Relaxed surfaces of CaY5 (Cm)

Miller indices refer to the conventional cell with roughly a = 12.9 Å, b = 3.5 Å, c = 8.3 Å, beta = 104.5°. A slab's termination, or an adsorbate's site, needn't be the most stable one. Unless it was free, the lattice is the bulk crystal's, which may come from another functional.

A (001) slab (2 Ca and 10 Y atoms), relaxed in LDA with the first 4 atoms held:
12
Lattice="3.5462 0 0 -1.7731 6.4097 0 0 0 29.197" pbc="T T F"
Y 0 2.946 13.009
Y 1.773 0.088 13.443
Ca 1.773 4.447 15.754
Y 0 1.444 16.229
Ca 0 0.064 7.613
Y 0 3.469 8.369
Y 1.774 1.508 10.379
Y 1.773 4.937 10.846
Y -0.001 5.982 18.51
Y 1.773 2.958 18.958
Y -0.001 0.998 21.081
Y 0 4.504 21.454

A (001) slab (2 Ca and 10 Y atoms), relaxed in LDA with the first 4 atoms held:
12
Lattice="3.5462 0 0 -1.7731 6.4097 0 0 0 29.247" pbc="T T F"
Ca 1.773 6.393 13.018
Y 0 3.39 13.493
Y 1.773 1.517 15.754
Y 1.773 4.914 16.203
Y 1.774 3.46 7.73
Y 0 0.547 8.22
Y 0.001 4.926 10.244
Y 1.773 2.069 10.714
Y 0 2.94 18.401
Y 1.773 0.037 18.854
Ca 1.773 4.438 21.203
Y -0.001 1.423 21.333

A (100) slab (3 Ca and 15 Y atoms), relaxed in LDA with the first 8 atoms held:
18
Lattice="3.5462 0 0 0 8.3343 0 0 0 32.5431" pbc="T T F"
Ca 0 0 12.428
Y 1.773 2.725 13.883
Y 1.773 6.032 14.558
Y 0 0.333 15.851
Y 0 3.815 16.56
Y 1.773 6.388 17.966
Ca 1.773 1.497 18.661
Y 0 4.222 20.115
Y 0 0.95 7.804
Y 0 4.522 8.317
Y 1.773 7.111 9.714
Y 1.773 2.306 10.276
Y 0 4.849 11.714
Y 0 7.563 20.79
Y 1.773 1.861 22.214
Y 1.773 5.332 22.708
Y 0 7.884 24.093
Ca 0 3.206 24.97

A (20-1) slab (3 Ca and 15 Y atoms), relaxed in LDA with the first 6 atoms held:
18
Lattice="3.5462 0 0 1.7731 9.2518 0 0 0 29.44" pbc="T T F"
Y 3.546 0.047 13.274
Y 1.773 3.034 13.288
Ca 3.546 6.171 13.264
Y 1.773 1.002 16.046
Y 3.546 4.111 16.019
Y 1.773 7.205 16.176
Ca 1.773 9.219 7.528
Y 1.773 3.151 7.843
Y 3.546 6.012 7.788
Y 1.773 7.201 10.364
Y 1.773 1.002 10.499
Y 3.546 4.085 10.503
Ca 1.773 3.069 18.909
Y 3.546 6.2 18.88
Y 1.773 9.212 18.913
Y 1.774 7.167 21.54
Y 1.773 1.001 21.681
Y 3.547 4.143 21.799

A (201) slab (4 Ca and 20 Y atoms), relaxed in LDA with the first 12 atoms held:
24
Lattice="3.5462 0 0 -1.7731 11.6402 0 0 0 31.8847" pbc="T T F"
Y 1.773 4.543 12.112
Y 0 1.625 12.432
Y 1.773 10.111 13.631
Ca 0 7.03 13.862
Y 0 3.75 15.119
Y 1.773 0.824 15.31
Y 0 9.144 16.575
Y 1.773 6.226 16.894
Y 1.773 3.072 18.094
Ca 1.773 11.631 18.325
Y 1.773 8.352 19.581
Y 0 5.426 19.772
Y 1.773 11.393 7.795
Y 0 8.633 8.068
Ca 1.773 2.401 9.356
Y 0 5.564 9.38
Y 0 10.791 10.651
Y 1.773 7.897 10.891
Y 0 2.197 21.126
Y 0 10.832 21.322
Y 0 7.699 22.33
Ca 1.773 4.661 23
Y 1.773 1.14 23.869
Y 1.773 9.918 24.121
